Relaxed structures from a DFT study of Hf on Si's site paired with one Si vacancy in HfSi (Pnma)

They can include metastable forms and reference structures, such as a clean host or a free molecule. Learned potentials proposed many of the starting structures, and made any amorphous part.

A periodic cell (Hf49Si46), relaxed in r2SCAN:
95
Lattice="6.8676 0 10.4524 6.8676 0 -10.4524 6.8676 11.3133 0" pbc="T T T"
Si 13.442 10.385 -8.552
Hf 11.511 8.472 -8.488
Hf 8.976 2.937 -7.362
Hf 9.087 6.589 -7.187
Si 7.15 0.969 -7.113
Si 14.054 8.516 -7.101
Hf 5.638 2.833 -5.897
Si 10.571 4.567 -5.928
Hf 12.525 6.578 -5.907
Si 10.592 8.457 -5.948
Hf 12.509 10.363 -5.882
Hf 10.303 1.883 -5.232
Hf 8.104 4.627 -4.598
Hf 7.854 0.853 -4.545
Si 10.021 6.528 -4.538
Hf 14.945 8.504 -4.548
Si 10.012 10.352 -4.498
Si 16.899 10.515 -4.527
Si 6.597 6.571 -3.369
Si 13.416 6.567 -3.354
Hf 4.62 0.935 -3.262
Si 6.558 2.825 -3.339
Hf 11.489 4.62 -3.311
Hf 11.481 8.439 -3.27
Si 13.377 10.316 -3.3
Hf 11.624 0.832 -3.092
Hf 9.117 2.774 -2.007
Hf 9.112 6.572 -1.98
Hf 15.959 6.611 -1.966
Si 7.135 0.923 -1.869
Si 7.179 4.694 -1.905
Si 14.028 4.698 -1.903
Si 7.182 8.463 -1.888
Si 14.008 8.461 -1.873
Hf 9.122 10.353 -1.944
Hf 15.943 10.351 -1.945
Si 10.589 4.688 -0.754
Si 3.738 0.943 -0.714
Si 10.579 0.915 -0.682
Hf 5.665 2.835 -0.659
Hf 12.525 2.814 -0.666
Si 3.735 4.733 -0.743
Hf 5.679 6.6 -0.67
Hf 12.521 6.578 -0.665
Si 10.594 8.475 -0.717
Si 17.466 8.48 -0.723
Hf 12.519 10.357 -0.63
Hf 19.423 10.362 -0.646
Hf 8.083 4.726 0.628
Hf 14.915 4.721 0.644
Hf 8.069 0.934 0.657
Hf 1.209 0.955 0.663
Si 9.996 2.826 0.711
Si 3.155 2.855 0.68
Si 10.008 6.608 0.715
Si 16.871 6.603 0.721
Hf 8.081 8.505 0.663
Hf 14.923 8.482 0.668
Si 16.867 10.349 0.741
Si 10.013 10.395 0.752
Si 6.599 2.846 1.867
Si 13.382 2.83 1.865
Hf 4.659 4.731 1.943
Hf 11.48 4.729 1.942
Si 6.594 6.622 1.871
Si 13.42 6.619 1.885
Si 13.423 10.388 1.903
Hf 11.475 0.93 1.96
Hf 4.618 0.996 2.005
Hf 11.49 8.51 1.978
Si 7.176 0.944 3.337
Hf 9.114 2.834 3.26
Si 7.225 4.767 3.298
Si 13.967 4.752 3.337
Hf 9.122 6.643 3.267
Hf 15.962 10.355 3.277
Hf 9.114 10.463 3.309
Si 14.006 8.512 3.366
Si 10.582 0.937 4.502
Hf 5.883 2.918 4.544
Si 10.59 4.73 4.496
Si 10.581 8.554 4.536
Hf 12.507 6.631 4.572
Hf 12.498 10.455 4.595
Hf 8.097 0.936 5.895
Si 10.02 2.832 5.949
Hf 8.093 4.719 5.88
Si 10.01 6.625 5.946
Hf 14.963 8.451 5.878
Si 6.584 2.8 7.112
Si 13.502 10.33 7.114
Hf 11.508 4.727 7.174
Hf 11.515 8.493 7.185
Hf 9.127 2.839 8.49
Si 7.22 0.939 8.586

A periodic cell (Hf49Si46), relaxed in r2SCAN:
95
Lattice="6.8676 0 10.4524 6.8676 0 -10.4524 6.8676 11.3133 0" pbc="T T T"
Si 13.453 10.382 -8.56
Hf 11.525 8.475 -8.501
Hf 9.081 2.856 -7.191
Hf 9.104 6.591 -7.191
Si 7.195 0.946 -7.104
Si 14.041 8.478 -7.131
Si 10.591 8.502 -5.968
Hf 5.66 2.815 -5.882
Si 10.593 4.746 -5.943
Hf 12.529 6.607 -5.88
Hf 12.532 10.38 -5.893
Hf 8.122 0.956 -4.572
Hf 8.07 4.726 -4.563
Hf 14.965 8.492 -4.579
Si 16.958 10.405 -4.556
Si 10.048 2.879 -4.479
Si 10.013 6.621 -4.516
Si 9.991 10.38 -4.513
Si 13.465 10.379 -3.357
Hf 4.656 0.936 -3.293
Si 6.588 2.826 -3.342
Si 6.571 6.591 -3.337
Si 13.459 6.628 -3.335
Hf 11.514 8.497 -3.284
Hf 11.495 0.973 -3.193
Hf 11.511 4.777 -3.237
Hf 9.1 6.595 -1.962
Hf 15.975 6.606 -1.96
Hf 9.088 10.355 -1.979
Hf 15.977 10.363 -1.965
Si 7.176 0.941 -1.888
Hf 9.093 2.847 -1.934
Si 7.157 4.714 -1.875
Si 14.034 4.731 -1.861
Si 7.157 8.475 -1.883
Si 14.033 8.489 -1.893
Si 3.705 0.936 -0.801
Si 10.574 0.941 -0.695
Hf 5.656 2.817 -0.667
Hf 12.526 2.832 -0.651
Si 3.733 4.717 -0.734
Si 10.588 4.718 -0.705
Hf 12.524 6.604 -0.652
Si 10.592 8.479 -0.741
Si 17.466 8.482 -0.722
Hf 12.53 10.366 -0.675
Hf 5.669 6.598 -0.636
Hf 19.4 10.366 -0.649
Hf 1.207 0.943 0.637
Hf 14.943 8.464 0.636
Hf 8.05 0.933 0.669
Si 3.127 2.835 0.692
Si 9.989 2.814 0.745
Hf 8.079 4.719 0.655
Hf 14.94 4.712 0.656
Si 9.999 6.597 0.734
Si 16.881 6.598 0.725
Hf 8.058 8.475 0.653
Si 9.993 10.348 0.689
Si 16.865 10.361 0.739
Hf 4.68 0.931 1.729
Si 13.434 2.815 1.886
Si 6.608 2.897 1.913
Si 13.437 6.569 1.877
Hf 11.509 8.461 1.944
Si 13.457 10.319 1.882
Hf 11.493 0.935 1.966
Hf 4.602 4.713 1.953
Hf 11.483 4.699 1.97
Si 6.601 6.534 1.969
Hf 9.053 2.783 3.278
Si 14.029 4.698 3.339
Hf 9.066 6.551 3.276
Si 14.066 8.41 3.3
Hf 9.137 10.383 3.263
Hf 15.917 10.394 3.27
Si 6.993 0.948 3.36
Hf 4.209 1.084 4.42
Si 10.577 0.942 4.486
Hf 5.959 3.287 4.538
Si 10.551 4.677 4.495
Si 10.569 8.425 4.48
Hf 12.521 6.557 4.566
Hf 12.62 10.12 4.589
Hf 8.011 0.96 5.859
Hf 8.108 4.742 5.944
Si 10.024 6.592 5.95
Hf 14.935 8.474 5.875
Si 10.007 2.812 5.955
Si 6.573 2.866 7.134
Si 13.43 10.361 7.132
Hf 11.514 4.703 7.175
Hf 11.499 8.462 7.192
Hf 9.091 2.844 8.482
Si 7.169 0.947 8.56

A periodic cell (Hf49Si46), relaxed in r2SCAN:
95
Lattice="6.8676 0 10.4524 6.8676 0 -10.4524 6.8676 11.3133 0" pbc="T T T"
Si 13.465 10.391 -8.552
Hf 11.522 8.509 -8.491
Hf 9.119 2.848 -7.177
Hf 9.111 6.575 -7.17
Si 7.215 0.967 -7.094
Si 14.082 8.553 -7.114
Si 10.779 4.684 -5.969
Si 10.543 8.542 -5.964
Hf 5.663 2.835 -5.887
Hf 12.524 10.41 -5.886
Hf 12.482 6.853 -5.83
Hf 8.072 0.945 -4.575
Hf 8.075 4.724 -4.567
Si 16.936 10.447 -4.572
Si 9.963 2.813 -4.497
Si 10.008 6.605 -4.517
Hf 14.985 8.521 -4.548
Si 9.991 10.391 -4.502
Hf 4.639 0.936 -3.275
Si 6.579 2.829 -3.347
Hf 11.525 4.729 -3.291
Si 6.578 6.6 -3.332
Si 13.454 6.633 -3.319
Hf 11.491 8.504 -3.266
Si 13.446 10.377 -3.35
Hf 11.501 0.935 -3.226
Hf 9.094 6.596 -1.96
Hf 15.97 6.612 -1.954
Hf 9.082 10.37 -1.965
Hf 15.976 10.362 -1.973
Si 7.162 0.935 -1.905
Hf 9.083 2.835 -1.944
Si 7.156 4.709 -1.87
Si 14.007 4.718 -1.855
Si 7.157 8.483 -1.879
Si 14.029 8.493 -1.872
Si 3.703 0.933 -0.763
Si 10.588 0.941 -0.725
Hf 5.642 2.805 -0.688
Hf 12.527 2.829 -0.663
Si 3.724 4.708 -0.734
Si 10.589 4.717 -0.733
Si 10.577 8.477 -0.726
Si 17.476 8.487 -0.724
Hf 12.518 10.368 -0.666
Hf 5.671 6.601 -0.634
Hf 12.523 6.608 -0.643
Hf 19.409 10.376 -0.645
Hf 1.202 0.938 0.642
Hf 8.072 0.918 0.628
Si 3.123 2.794 0.702
Si 10.002 2.822 0.717
Hf 8.043 4.685 0.696
Hf 14.95 4.708 0.665
Si 9.981 6.582 0.745
Si 16.884 6.605 0.736
Hf 8.05 8.459 0.67
Hf 14.954 8.468 0.655
Si 9.982 10.338 0.708
Si 16.88 10.368 0.722
Hf 4.638 0.867 1.858
Si 6.548 2.785 1.863
Si 13.455 2.826 1.887
Hf 4.595 4.675 1.901
Si 13.45 6.586 1.892
Si 13.454 10.319 1.861
Hf 11.503 0.953 1.956
Hf 11.503 4.707 1.961
Si 6.578 6.528 2.013
Hf 11.499 8.463 1.959
Hf 9.12 2.802 3.239
Hf 15.953 10.379 3.25
Si 7.144 0.901 3.258
Si 14.046 4.705 3.349
Hf 9.059 6.571 3.308
Si 14.043 8.465 3.336
Hf 9.15 10.437 3.272
Hf 6.758 4.483 3.827
Si 10.593 0.948 4.484
Hf 5.224 2.201 4.541
Si 10.589 4.713 4.511
Si 10.591 8.511 4.5
Hf 12.553 10.358 4.549
Hf 12.534 6.602 4.567
Hf 8.049 0.957 5.838
Si 10.047 2.805 5.943
Hf 14.931 8.493 5.885
Si 10.079 6.648 5.959
Hf 8.26 4.78 6.097
Si 6.544 2.852 7.008
Si 13.446 10.375 7.114
Hf 11.523 4.715 7.182
Hf 11.517 8.511 7.191
Si 7.148 0.959 8.546
Hf 9.079 2.834 8.465

A periodic cell (Hf49Si46), relaxed in r2SCAN:
95
Lattice="6.8676 0 10.4524 6.8676 0 -10.4524 6.8676 11.3133 0" pbc="T T T"
Si 13.447 10.395 -8.561
Hf 11.511 8.494 -8.497
Hf 9.096 2.905 -7.204
Hf 9.116 6.595 -7.19
Si 7.22 0.951 -7.094
Si 14.028 8.494 -7.117
Si 10.588 8.512 -5.962
Hf 5.666 2.814 -5.888
Si 10.594 4.755 -5.926
Hf 12.533 6.625 -5.882
Hf 12.536 10.389 -5.891
Hf 8.112 0.942 -4.566
Hf 8.079 4.73 -4.575
Hf 14.946 8.475 -4.572
Si 10.05 2.842 -4.512
Si 10.014 6.621 -4.504
Si 9.998 10.381 -4.503
Si 16.925 10.365 -4.518
Si 6.594 2.827 -3.359
Si 13.458 10.373 -3.353
Hf 4.658 0.945 -3.296
Si 6.577 6.591 -3.341
Si 13.443 6.612 -3.338
Hf 11.51 8.498 -3.274
Hf 11.497 0.948 -3.225
Hf 11.497 4.748 -3.234
Hf 9.099 6.593 -1.953
Hf 15.97 6.606 -1.96
Hf 9.096 10.357 -1.967
Si 7.174 0.939 -1.901
Hf 9.088 2.84 -1.948
Si 7.156 4.712 -1.897
Si 14.028 4.728 -1.874
Si 7.163 8.471 -1.869
Si 14.026 8.486 -1.892
Hf 15.968 10.358 -1.948
Si 3.703 0.942 -0.804
Si 10.565 0.952 -0.698
Hf 5.649 2.814 -0.713
Si 3.725 4.723 -0.745
Si 10.575 4.704 -0.699
Hf 12.519 6.601 -0.654
Si 10.594 8.48 -0.728
Si 17.461 8.484 -0.71
Hf 12.533 10.369 -0.665
Hf 12.527 2.83 -0.639
Hf 5.661 6.588 -0.648
Hf 19.391 10.368 -0.641
Hf 1.231 0.951 0.648
Hf 14.944 8.469 0.644
Hf 8.026 0.94 0.675
Si 3.169 2.852 0.686
Hf 8.034 4.694 0.655
Hf 14.942 4.712 0.651
Si 9.985 6.577 0.731
Si 16.883 6.596 0.734
Hf 8.077 8.486 0.663
Si 10.026 10.377 0.705
Si 16.846 10.385 0.74
Si 9.938 2.82 0.769
Hf 4.781 1.009 1.687
Si 13.448 2.813 1.891
Si 6.578 6.602 1.892
Si 13.443 6.574 1.874
Si 13.463 10.34 1.913
Hf 11.496 0.949 1.962
Hf 4.647 4.723 1.953
Hf 11.508 4.694 1.959
Hf 11.519 8.464 1.955
Si 6.995 0.997 3.324
Hf 9.056 2.808 3.282
Si 7.158 4.712 3.254
Si 14.03 4.709 3.335
Hf 9.094 6.594 3.273
Si 14.068 8.419 3.305
Hf 9.086 10.313 3.252
Hf 15.924 10.394 3.28
Hf 4.011 0.954 4.323
Si 10.574 0.946 4.49
Si 10.581 4.687 4.488
Si 10.588 8.449 4.515
Hf 12.527 6.573 4.566
Hf 12.648 10.148 4.635
Hf 5.764 3.049 4.665
Hf 8.023 0.939 5.881
Si 9.992 2.82 5.943
Hf 8.071 4.736 5.882
Si 10.013 6.584 5.946
Hf 14.94 8.476 5.881
Si 6.578 2.848 7.164
Hf 11.512 4.7 7.171
Hf 11.501 8.451 7.207
Si 13.441 10.353 7.161
Hf 9.09 2.844 8.48
Si 7.167 0.943 8.581

A periodic cell (Hf49Si46), relaxed in r2SCAN:
95
Lattice="6.8676 0 10.4524 6.8676 0 -10.4524 6.8676 11.3133 0" pbc="T T T"
Si 13.445 10.385 -8.559
Hf 11.507 8.491 -8.492
Hf 9.091 2.865 -7.189
Hf 9.117 6.591 -7.19
Si 7.202 0.947 -7.099
Si 14.043 8.5 -7.114
Si 10.583 8.511 -5.958
Hf 5.668 2.816 -5.888
Si 10.592 4.738 -5.934
Hf 12.525 6.63 -5.885
Hf 12.53 10.387 -5.885
Hf 8.112 0.95 -4.562
Hf 8.075 4.723 -4.575
Hf 14.949 8.479 -4.565
Si 10.064 2.855 -4.472
Si 10.011 6.614 -4.506
Si 9.981 10.39 -4.498
Si 16.923 10.367 -4.495
Hf 4.659 0.951 -3.292
Si 6.594 2.826 -3.346
Si 6.575 6.582 -3.343
Si 13.451 6.597 -3.334
Hf 11.517 8.496 -3.281
Si 13.459 10.381 -3.346
Hf 11.491 0.939 -3.198
Hf 11.49 4.768 -3.244
Si 13.973 4.642 -1.979
Hf 9.104 6.598 -1.964
Hf 15.95 6.583 -1.955
Hf 9.078 10.368 -1.961
Si 7.173 0.948 -1.883
Hf 9.106 2.843 -1.933
Si 7.161 4.711 -1.893
Si 7.161 8.467 -1.879
Si 14.023 8.486 -1.899
Hf 15.961 10.352 -1.941
Si 3.705 0.947 -0.795
Si 10.572 0.933 -0.693
Hf 5.661 2.829 -0.658
Hf 12.507 2.824 -0.652
Si 3.724 4.709 -0.744
Si 10.596 4.723 -0.711
Hf 5.66 6.59 -0.658
Hf 12.536 6.598 -0.663
Si 10.6 8.486 -0.742
Si 17.46 8.474 -0.719
Hf 12.53 10.375 -0.667
Hf 19.397 10.364 -0.642
Hf 1.205 0.935 0.629
Hf 8.074 4.73 0.64
Hf 14.927 4.719 0.63
Hf 14.939 8.46 0.636
Hf 8.052 0.944 0.68
Si 3.125 2.84 0.69
Si 9.998 2.826 0.74
Si 10.014 6.603 0.72
Si 16.881 6.593 0.723
Hf 8.071 8.489 0.652
Si 10.002 10.36 0.698
Si 16.859 10.366 0.741
Hf 4.689 0.946 1.747
Si 13.441 2.811 1.875
Si 6.593 2.866 1.901
Si 6.574 6.622 1.874
Si 13.442 6.577 1.873
Si 13.462 10.331 1.891
Hf 11.489 0.94 1.972
Hf 4.648 4.721 1.959
Hf 11.505 4.707 1.961
Hf 11.515 8.471 1.957
Hf 9.055 2.806 3.276
Si 14.037 4.7 3.326
Si 7.203 4.784 3.297
Hf 9.12 6.606 3.259
Si 14.071 8.416 3.307
Hf 9.103 10.349 3.269
Hf 15.928 10.393 3.28
Si 7.014 0.942 3.374
Hf 4.07 0.98 4.42
Si 10.567 0.952 4.507
Si 10.576 4.681 4.498
Si 10.584 8.451 4.522
Hf 12.524 6.567 4.564
Hf 12.641 10.14 4.626
Hf 5.824 3.07 4.671
Hf 8.013 0.936 5.884
Hf 8.062 4.727 5.863
Si 9.999 6.571 5.945
Hf 14.939 8.468 5.883
Si 9.95 2.817 5.969
Hf 11.514 4.691 7.169
Hf 11.505 8.444 7.205
Si 13.443 10.356 7.17
Si 7.123 1.006 8.495
Hf 9.091 2.836 8.478

A periodic cell (Hf49Si46), relaxed in r2SCAN:
95
Lattice="6.8676 0 10.4524 6.8676 0 -10.4524 6.8676 11.3133 0" pbc="T T T"
Si 13.403 10.359 -8.571
Hf 11.513 8.49 -8.492
Hf 9.056 3.085 -7.237
Hf 9.098 6.642 -7.181
Si 7.352 0.916 -7.098
Si 10.655 4.784 -5.953
Si 10.656 8.512 -5.973
Hf 5.685 2.807 -5.897
Hf 12.591 6.669 -5.887
Hf 12.56 10.394 -5.889
Si 10.019 2.759 -4.628
Hf 8.096 4.741 -4.575
Hf 8.036 0.906 -4.515
Si 10.038 6.623 -4.515
Hf 14.947 8.412 -4.472
Si 16.856 10.33 -4.477
Si 10.028 10.372 -4.501
Si 6.589 2.837 -3.351
Hf 4.656 0.94 -3.28
Hf 11.484 0.916 -3.31
Hf 11.491 4.69 -3.285
Si 6.586 6.6 -3.337
Si 13.422 6.57 -3.322
Hf 11.511 8.483 -3.256
Si 13.431 10.339 -3.316
Hf 9.112 2.832 -1.981
Hf 9.115 6.607 -1.969
Hf 9.1 10.374 -1.951
Si 7.165 0.94 -1.881
Si 7.182 4.719 -1.891
Si 14.018 4.709 -1.889
Hf 15.959 6.6 -1.948
Si 7.161 8.486 -1.89
Si 14.012 8.479 -1.851
Hf 15.951 10.35 -1.927
Si 3.713 0.95 -0.759
Si 10.597 0.941 -0.744
Hf 5.676 2.844 -0.661
Hf 12.535 2.828 -0.655
Si 3.734 4.725 -0.742
Si 10.598 4.715 -0.735
Si 10.589 8.505 -0.708
Si 17.47 8.48 -0.709
Hf 19.392 10.38 -0.671
Hf 5.682 6.594 -0.642
Hf 12.523 6.601 -0.649
Hf 12.52 10.379 -0.626
Hf 8.09 4.743 0.647
Hf 8.074 8.481 0.611
Hf 8.096 0.947 0.656
Hf 1.23 0.961 0.676
Si 10.019 2.832 0.717
Si 3.159 2.865 0.705
Hf 14.932 4.735 0.651
Si 10.02 6.607 0.724
Si 16.887 6.609 0.735
Hf 14.948 8.481 0.661
Si 16.887 10.374 0.733
Si 9.985 10.398 0.831
Hf 4.834 1.012 1.74
Si 13.449 2.837 1.903
Si 6.653 2.88 1.879
Hf 4.691 4.753 1.934
Si 13.432 6.623 1.888
Si 13.488 10.35 1.895
Hf 11.516 0.956 1.953
Hf 11.505 4.725 1.953
Si 6.642 6.679 1.957
Hf 11.49 8.502 2
Si 7.163 0.945 3.326
Hf 9.107 2.834 3.271
Si 7.164 4.743 3.338
Si 13.984 4.774 3.35
Hf 9.126 6.59 3.289
Hf 8.662 9.744 3.297
Hf 15.972 10.381 3.272
Si 14.035 8.493 3.354
Hf 3.331 0.712 4.009
Si 10.619 0.937 4.489
Hf 5.632 2.802 4.529
Si 10.616 4.697 4.502
Hf 12.526 6.611 4.588
Si 10.585 8.447 4.58
Hf 12.562 10.347 4.6
Hf 8.077 0.939 5.877
Si 10.023 2.818 5.946
Hf 8.072 4.695 5.879
Hf 14.944 8.498 5.882
Si 10.028 6.551 5.977
Si 6.554 2.814 7.093
Si 13.443 10.367 7.121
Hf 11.527 4.7 7.183
Hf 11.514 8.464 7.21
Hf 9.097 2.84 8.481
Si 7.162 0.949 8.571

A periodic cell (Hf49Si46), relaxed in r2SCAN:
95
Lattice="6.8676 0 10.4524 6.8676 0 -10.4524 6.8676 11.3133 0" pbc="T T T"
Hf 11.504 8.493 -8.494
Si 13.457 10.379 -8.546
Hf 9.104 2.856 -7.183
Hf 9.107 6.596 -7.198
Si 7.221 0.931 -7.085
Si 14.076 8.502 -7.087
Si 10.571 8.509 -5.969
Hf 5.655 2.818 -5.885
Si 10.579 4.758 -5.939
Hf 12.519 6.638 -5.892
Hf 12.519 10.378 -5.887
Hf 8.077 4.717 -4.569
Hf 14.921 8.471 -4.558
Si 16.921 10.266 -4.551
Hf 8.118 0.924 -4.546
Si 10.05 2.84 -4.511
Si 10.003 6.62 -4.512
Si 9.98 10.374 -4.506
Hf 4.647 0.939 -3.292
Si 6.585 2.819 -3.348
Si 6.572 6.577 -3.34
Si 13.439 6.607 -3.345
Hf 11.504 8.496 -3.281
Si 13.449 10.37 -3.346
Hf 11.472 0.934 -3.2
Hf 11.493 4.752 -3.247
Hf 9.098 6.596 -1.965
Hf 15.972 6.595 -1.972
Hf 9.082 10.359 -1.979
Si 7.167 0.94 -1.88
Hf 9.094 2.838 -1.941
Si 7.157 4.711 -1.892
Si 14.027 4.723 -1.877
Si 7.159 8.475 -1.879
Si 14.027 8.479 -1.898
Hf 15.957 10.359 -1.939
Si 3.703 0.942 -0.797
Si 10.569 0.94 -0.692
Hf 5.663 2.828 -0.661
Si 3.729 4.715 -0.739
Si 10.591 4.715 -0.715
Hf 12.524 6.602 -0.665
Si 10.592 8.481 -0.75
Si 17.458 8.482 -0.715
Hf 12.524 10.364 -0.672
Hf 12.525 2.828 -0.642
Hf 5.664 6.598 -0.65
Hf 19.395 10.368 -0.635
Hf 1.21 0.942 0.647
Hf 8.072 4.735 0.642
Hf 14.94 8.469 0.636
Hf 8.044 0.943 0.69
Si 3.135 2.843 0.698
Si 9.989 2.828 0.748
Hf 14.938 4.707 0.655
Si 10.014 6.598 0.715
Si 16.878 6.601 0.719
Hf 8.083 8.49 0.655
Si 10.002 10.36 0.686
Si 16.854 10.37 0.749
Hf 4.684 0.945 1.738
Si 13.444 2.809 1.9
Si 6.594 2.871 1.906
Si 6.592 6.636 1.889
Si 13.446 6.568 1.862
Hf 11.522 8.467 1.911
Si 13.45 10.331 1.88
Hf 11.491 0.943 1.971
Hf 4.653 4.734 1.955
Hf 11.505 4.71 1.965
Hf 9.049 2.805 3.287
Si 14.031 4.706 3.346
Si 7.234 4.805 3.311
Hf 9.147 6.647 3.269
Si 14.047 8.412 3.279
Hf 9.129 10.328 3.27
Hf 15.903 10.39 3.281
Si 6.959 0.911 3.411
Hf 4.058 0.907 4.423
Si 10.566 0.937 4.497
Si 10.577 4.717 4.509
Hf 5.766 3.087 4.612
Hf 12.525 6.595 4.553
Hf 12.526 10.017 4.611
Hf 8.008 0.94 5.88
Si 9.99 2.814 5.948
Hf 8.09 4.742 5.89
Si 10.053 6.663 5.877
Hf 14.916 8.465 5.873
Si 6.559 2.848 7.145
Si 13.414 10.35 7.138
Hf 11.498 4.702 7.173
Hf 11.508 8.431 7.236
Hf 9.086 2.841 8.48
Si 7.156 0.942 8.569

A periodic cell (Hf49Si46), relaxed in r2SCAN:
95
Lattice="6.8676 0 10.4524 6.8676 0 -10.4524 6.8676 11.3133 0" pbc="T T T"
Si 13.439 10.386 -8.558
Hf 11.503 8.488 -8.491
Hf 9.046 2.926 -7.206
Hf 9.109 6.594 -7.18
Si 7.217 0.943 -7.089
Si 14.016 8.478 -7.109
Si 10.585 8.502 -5.951
Hf 5.659 2.816 -5.91
Si 10.575 4.727 -5.918
Hf 12.517 6.613 -5.882
Hf 12.533 10.389 -5.88
Hf 8.046 4.727 -4.565
Hf 14.94 8.466 -4.562
Hf 8.058 0.987 -4.543
Si 9.972 2.858 -4.459
Si 9.992 6.602 -4.499
Si 10.004 10.383 -4.494
Si 16.877 10.361 -4.493
Hf 4.667 0.941 -3.297
Si 6.58 6.584 -3.318
Si 13.448 6.595 -3.341
Hf 11.514 8.49 -3.278
Si 13.462 10.38 -3.324
Hf 11.499 0.955 -3.238
Hf 11.509 4.74 -3.247
Si 7.138 1.005 -1.954
Si 7.118 4.646 -1.964
Hf 15.969 6.599 -1.958
Hf 9.094 10.357 -1.972
Hf 9.107 2.845 -1.925
Si 14.035 4.718 -1.877
Hf 9.085 6.588 -1.949
Si 7.158 8.48 -1.878
Si 14.024 8.477 -1.892
Hf 15.947 10.365 -1.927
Si 3.708 0.934 -0.793
Si 10.582 0.947 -0.717
Hf 5.653 2.824 -0.662
Si 3.734 4.72 -0.738
Si 10.596 4.716 -0.718
Hf 5.666 6.596 -0.654
Hf 12.529 6.599 -0.657
Si 10.596 8.477 -0.74
Si 17.463 8.484 -0.716
Hf 12.537 10.37 -0.662
Hf 12.529 2.83 -0.643
Hf 19.394 10.373 -0.646
Hf 1.218 0.941 0.648
Hf 8.07 4.733 0.632
Hf 14.942 8.473 0.644
Hf 8.061 0.933 0.665
Si 3.144 2.835 0.689
Si 9.993 2.826 0.736
Hf 14.938 4.713 0.655
Si 10.011 6.598 0.727
Si 16.88 6.599 0.726
Hf 8.066 8.477 0.655
Si 10.006 10.355 0.693
Si 16.869 10.373 0.74
Hf 4.715 0.937 1.739
Si 13.436 2.811 1.89
Si 6.602 2.86 1.876
Si 6.572 6.609 1.879
Si 13.441 6.588 1.876
Si 13.467 10.332 1.891
Hf 11.496 0.946 1.964
Hf 4.643 4.724 1.962
Hf 11.507 4.705 1.957
Hf 11.512 8.47 1.959
Hf 9.068 2.807 3.276
Si 14.007 4.723 3.335
Si 7.19 4.757 3.316
Hf 9.107 6.599 3.269
Si 14.054 8.438 3.323
Hf 9.067 10.286 3.252
Hf 15.937 10.385 3.279
Si 7.056 0.943 3.352
Hf 3.847 0.965 4.369
Si 10.579 0.939 4.489
Si 10.586 4.694 4.486
Si 10.582 8.455 4.528
Hf 5.752 2.992 4.614
Hf 12.521 6.578 4.579
Hf 12.603 10.208 4.615
Hf 8.052 0.95 5.883
Si 10.041 2.817 5.948
Hf 8.081 4.709 5.875
Hf 14.938 8.48 5.886
Si 10.014 6.574 5.957
Si 6.58 2.842 7.146
Si 13.438 10.366 7.148
Hf 11.523 4.696 7.166
Hf 11.504 8.453 7.206
Hf 9.113 2.839 8.475
Si 7.172 0.947 8.574

A periodic cell (Hf49Si46), relaxed in r2SCAN:
95
Lattice="6.8676 0 10.4524 6.8676 0 -10.4524 6.8676 11.3133 0" pbc="T T T"
Hf 11.509 8.483 -8.493
Si 13.442 10.391 -8.543
Si 7.153 1 -7.166
Hf 9.072 2.874 -7.197
Hf 9.09 6.582 -7.181
Si 14.022 8.481 -7.116
Si 10.582 8.501 -5.964
Hf 5.647 2.817 -5.88
Si 10.575 4.738 -5.936
Hf 12.521 6.615 -5.888
Hf 12.532 10.379 -5.884
Hf 8.087 0.933 -4.568
Hf 8.062 4.737 -4.579
Hf 14.938 8.475 -4.57
Si 10.017 2.852 -4.499
Si 10.01 6.613 -4.508
Si 9.996 10.375 -4.502
Si 16.907 10.354 -4.502
Si 6.584 2.828 -3.354
Hf 4.65 0.942 -3.285
Si 6.572 6.594 -3.34
Si 13.443 6.605 -3.342
Hf 11.507 8.492 -3.276
Si 13.451 10.369 -3.344
Hf 11.491 0.954 -3.222
Hf 11.501 4.742 -3.247
Hf 9.1 6.6 -1.958
Hf 15.969 6.597 -1.957
Hf 9.089 10.361 -1.967
Si 7.17 0.943 -1.89
Hf 9.087 2.844 -1.936
Si 7.155 4.715 -1.896
Si 14.027 4.725 -1.879
Si 7.159 8.475 -1.872
Si 14.024 8.481 -1.891
Hf 15.961 10.354 -1.937
Si 3.689 0.951 -0.779
Si 10.575 0.943 -0.71
Hf 5.662 2.826 -0.666
Hf 12.531 2.829 -0.656
Si 3.717 4.706 -0.726
Si 10.594 4.718 -0.72
Hf 5.654 6.595 -0.656
Hf 12.527 6.599 -0.65
Si 10.593 8.484 -0.732
Si 17.459 8.48 -0.708
Hf 12.524 10.373 -0.663
Hf 19.392 10.375 -0.638
Hf 8.084 4.722 0.638
Hf 14.947 8.469 0.647
Hf 1.193 0.944 0.656
Hf 8.069 0.949 0.673
Si 3.094 2.832 0.717
Si 10.036 2.828 0.74
Hf 14.925 4.707 0.66
Si 10.017 6.594 0.733
Si 16.863 6.582 0.729
Hf 8.071 8.481 0.663
Si 9.985 10.373 0.7
Si 16.871 10.379 0.751
Hf 4.716 0.943 1.731
Si 6.605 2.863 1.886
Si 6.575 6.604 1.876
Si 13.45 6.571 1.895
Si 13.471 10.339 1.889
Hf 11.506 0.951 1.96
Hf 4.649 4.714 1.955
Hf 11.515 4.707 1.951
Hf 11.52 8.477 1.954
Hf 9.082 2.807 3.271
Si 13.978 4.639 3.264
Si 7.202 4.765 3.309
Hf 9.109 6.604 3.262
Si 14.063 8.434 3.309
Hf 9.059 10.327 3.268
Hf 15.934 10.392 3.275
Si 7.035 0.948 3.365
Hf 3.957 0.961 4.379
Si 10.581 0.936 4.495
Si 10.59 4.7 4.489
Si 10.582 8.457 4.515
Hf 5.762 3.037 4.622
Hf 12.532 6.58 4.568
Hf 12.626 10.172 4.617
Hf 8.032 0.943 5.881
Si 10.001 2.82 5.945
Hf 8.072 4.723 5.875
Si 10.011 6.585 5.943
Hf 14.935 8.472 5.878
Si 6.573 2.846 7.152
Hf 11.506 4.703 7.178
Hf 11.498 8.451 7.207
Si 13.435 10.355 7.152
Hf 9.082 2.841 8.482
Si 7.162 0.943 8.57
